Relaxed surfaces of Sc2Se3 (Pnma)

Miller indices refer to the conventional cell with roughly a = 7.1 Å, b = 9.8 Å, c = 6.5 Å. A slab's termination, or an adsorbate's site, needn't be the most stable one. Unless it was free, the lattice is the bulk crystal's, which may come from another functional.

A (010) slab (16 Sc and 24 Se atoms), relaxed in r2SCAN+rVV10:
40
Lattice="6.4544 0 0 0 7.0314 0 0 0 34.7423" pbc="T T F"
Se 5.898 0.141 7.456
Se 4.395 3.839 8.193
Sc 0.01 5.355 9.057
Sc 5.32 1.724 9.256
Se 1.054 3.004 9.938
Se 2.248 6.663 9.926
Sc 3.229 4.356 10.44
Se 5.408 5.776 11.465
Se 4.306 2.248 11.695
Sc 0.019 3.494 12.406
Sc 3.198 7.025 12.373
Se 2.198 4.718 13.216
Se 1.164 1.275 13.341
Se 4.317 0.359 14.887
Se 5.451 3.931 14.874
Sc 0.358 6.278 14.916
Sc 2.975 2.699 14.959
Se 2.161 4.778 16.535
Se 1.091 1.22 16.652
Sc 0.038 3.531 17.363
Sc 3.265 7.016 17.379
Se 4.318 2.296 18.09
Se 5.389 5.769 18.207
Sc 6.202 0.816 19.784
Sc 3.585 4.269 19.827
Se 1.089 3.157 19.855
Se 2.224 6.616 19.868
Se 4.391 2.241 21.401
Se 5.425 5.829 21.526
Sc 3.246 0.022 22.336
Sc 6.425 3.523 22.369
Se 1.078 1.267 23.048
Se 2.181 4.771 23.277
Sc 0.002 6.191 24.302
Se 4.281 0.512 24.805
Se 5.475 3.884 24.816
Sc 2.093 1.792 25.487
Sc 3.237 5.193 25.685
Se 1.168 6.708 26.55
Se 2.671 3.375 27.286

A (010) slab (16 Sc and 24 Se atoms), relaxed in r2SCAN+rVV10 with the first 20 atoms held:
40
Lattice="6.4544 0 0 0 7.0314 0 0 0 33.0805" pbc="T T F"
Se 4.322 2.264 12.411
Se 5.36 5.78 12.411
Sc 3.227 0 13.229
Sc 0 3.516 13.229
Se 1.094 1.252 14.047
Se 2.133 4.768 14.047
Se 4.28 0.401 15.709
Sc 2.91 2.736 15.709
Se 5.402 3.917 15.709
Sc 0.317 6.252 15.709
Se 1.094 1.252 17.371
Se 2.133 4.768 17.371
Sc 3.227 0 18.19
Sc 0 3.516 18.19
Se 4.322 2.264 19.008
Se 5.36 5.78 19.008
Sc 6.137 0.779 20.67
Se 1.053 3.115 20.67
Sc 3.544 4.295 20.67
Se 2.175 6.63 20.67
Se 0.862 1.048 7.716
Se 2.365 4.564 7.716
Sc 0.228 3.415 8.476
Sc 2.999 6.93 8.476
Se 4.371 2.152 8.945
Se 5.311 5.668 8.945
Sc 6.163 0.654 10.496
Sc 3.518 4.17 10.496
Se 1.089 2.998 10.872
Se 2.138 6.514 10.872
Se 4.319 2.286 22.376
Se 5.362 5.802 22.376
Sc 0.108 3.478 23.144
Sc 3.119 6.994 23.144
Se 1.155 1.358 24.21
Se 2.072 4.874 24.21
Sc 3.471 2.725 24.856
Sc 6.211 6.241 24.856
Se 4.149 0.403 25.694
Se 5.533 3.919 25.694

A (101) slab (24 Sc and 36 Se atoms), relaxed in r2SCAN+rVV10:
60
Lattice="9.5446 0 0 0 9.9212 0 0 0 29.2452" pbc="T T F"
Se 8.189 0.816 7.433
Se 8.189 4.145 7.433
Sc 6.255 2.48 8.141
Se 3.18 2.48 8.447
Sc 0.363 2.48 8.657
Se 5.346 5.722 9.091
Se 5.346 9.16 9.091
Se 8.858 7.441 9.399
Sc 7.776 5.107 9.801
Sc 7.776 9.775 9.801
Sc 3.108 0.07 9.906
Sc 3.108 4.891 9.906
Se 6.939 2.48 10.536
Se 0.663 0.72 10.66
Se 0.663 4.24 10.66
Se 2.585 7.441 10.723
Sc 5.257 7.441 11.374
Sc 9.502 7.441 11.943
Se 3.929 0.846 12.205
Se 3.929 4.114 12.205
Se 7.226 5.762 12.294
Se 7.226 9.119 12.294
Sc 1.591 2.48 12.578
Sc 5.985 2.48 13.092
Se 8.617 2.48 13.617
Se 1.003 5.778 13.89
Se 1.003 9.104 13.89
Se 4.388 7.441 14.081
Sc 3.405 0 14.623
Sc 8.178 0 14.623
Sc 3.405 4.961 14.623
Sc 8.178 4.961 14.623
Se 2.422 2.48 15.164
Se 5.808 0.817 15.355
Se 5.808 4.143 15.355
Se 7.738 7.441 15.628
Sc 0.825 7.441 16.153
Sc 5.22 7.441 16.667
Se 9.129 0.802 16.951
Se 9.129 4.159 16.951
Se 2.881 5.807 17.04
Se 2.881 9.075 17.04
Sc 6.853 2.48 17.302
Sc 1.553 2.48 17.871
Se 4.225 2.48 18.522
Se 6.147 5.681 18.585
Se 6.147 9.201 18.585
Se 9.416 7.441 18.709
Sc 3.703 5.03 19.34
Sc 3.703 9.852 19.34
Sc 8.579 0.146 19.444
Sc 8.579 4.815 19.444
Se 7.497 2.48 19.846
Se 1.464 0.762 20.154
Se 1.464 4.199 20.154
Sc 6.447 7.441 20.588
Se 3.631 7.441 20.799
Sc 0.555 7.441 21.104
Se 8.166 5.777 21.812
Se 8.166 9.105 21.812

A (121) slab (24 Sc and 36 Se atoms), relaxed in r2SCAN+rVV10:
60
Lattice="9.5446 0 0 -0.8153 13.7428 0 0 0 24.4698" pbc="T T F"
Se 0.636 13.51 7.423
Se 6.596 4.535 7.491
Se 4.645 8.335 7.516
Se 6.962 11.406 7.737
Se 1.738 6.299 7.85
Se 5.015 0.831 8.241
Sc 4.533 5.921 8.619
Sc 2.51 1.641 8.696
Se 0.076 2.956 8.737
Sc 8.906 5.526 8.737
Sc 7.039 2.341 8.827
Sc 2.363 8.705 8.762
Sc 6.756 9.149 8.891
Sc -0.257 11.966 9.181
Sc 5.1 12.409 9.417
Se -0.165 9.084 9.542
Se 2.574 11.302 9.704
Se 8.277 0.048 10.05
Se 6.642 6.725 10.018
Se 3.552 3.937 10.183
Se 3.204 7.76 11.02
Se 5.852 10.306 10.987
Se 2.132 0.865 11.11
Se 0.196 5.321 11.213
Se 6.825 3.034 11.334
Sc -0.041 2.479 11.521
Sc 4.318 2.256 12.215
Sc 2.59 5.517 12.235
Sc 7.362 5.517 12.235
Sc 2.182 12.389 12.235
Sc 6.955 12.389 12.235
Se 4.553 13.499 12.184
Sc 0.862 8.778 12.255
Se -0.188 11.278 12.286
Sc 5.221 8.556 12.949
Se 7.899 8 13.136
Se 4.984 5.713 13.257
Se 1.976 3.275 13.45
Se 3.048 10.17 13.36
Se 8.873 0.729 13.483
Se 1.628 7.097 14.287
Se 6.447 10.986 14.42
Se 8.083 4.309 14.452
Se 1.791 13.475 14.765
Se 5.345 1.95 14.928
Sc 8.809 12.368 15.052
Sc 4.621 12.811 15.289
Sc 7.968 1.885 15.579
Sc 7.685 8.694 15.643
Sc 2.817 2.33 15.708
Sc 5.818 5.509 15.733
Se 5.104 8.079 15.732
Sc 2.67 9.393 15.774
Sc 0.647 5.113 15.851
Se 0.165 10.204 16.229
Se 3.442 4.735 16.619
Se 6.947 13.371 16.733
Se 0.535 2.7 16.953
Se 8.129 6.499 16.979
Se 3.729 11.267 17.046

A (021) slab (24 Sc and 36 Se atoms), relaxed in r2SCAN+rVV10 with the first 24 atoms held:
60
Lattice="7.0314 0 0 0 16.2808 0 0 0 28.666" pbc="T T F"
Se 0.401 1.141 12.025
Se 4.768 3.856 12.034
Se 3.917 0.251 12.708
Se 1.252 13.817 12.699
Sc 0.779 7.809 13.157
Sc 0 3.487 13.35
Sc 0 11.627 13.35
Se 4.768 12.994 13.332
Se 2.264 10.261 13.368
Sc 6.252 15.446 13.543
Se 3.115 6.723 13.991
Se 5.78 9.438 14
Se 2.264 3.118 14.666
Se 6.63 5.833 14.675
Sc 2.736 13.39 15.123
Sc 3.516 0.928 15.316
Se 5.78 2.295 15.298
Sc 3.516 9.069 15.316
Se 1.252 15.843 15.334
Sc 4.295 4.747 15.509
Se 0.401 12.304 15.958
Se 4.768 15.019 15.967
Se 1.252 8.7 16.632
Se 3.917 11.415 16.641
Se -0.001 2.393 7.915
Se 4.03 5.37 8.594
Sc 1.968 3.86 8.829
Se 2.33 14.799 8.967
Se 3.31 1.78 9.415
Sc 0.714 0.356 9.524
Sc 5.338 3.441 9.582
Se 5.936 14.862 9.974
Se 3.153 11.756 10.121
Sc 0.812 12.958 10.163
Se 2.143 8.206 10.757
Se 6.544 10.92 10.86
Se 1.204 4.573 11.147
Sc 3.748 14.08 11.129
Sc 3.628 6.258 11.306
Se 5.807 7.518 11.275
Sc 4.207 9.737 11.546
Sc 2.721 2.338 11.981
Sc 6.237 10.217 16.685
Sc 0.692 2.818 17.12
Se 2.291 5.038 17.391
Sc 0.112 6.298 17.36
Se 4.719 7.982 17.519
Sc 0.233 14.756 17.537
Se 3.029 1.635 17.806
Se 5.659 4.35 17.909
Se 6.669 0.799 18.545
Sc 4.328 15.879 18.503
Se 2.421 13.974 18.692
Sc 1.823 9.114 19.084
Sc 4.229 12.199 19.142
Se 6.826 10.775 19.251
Se 5.846 14.037 19.699
Sc 5.484 8.695 19.838
Se 0.514 7.185 20.072
Se 3.515 10.163 20.751
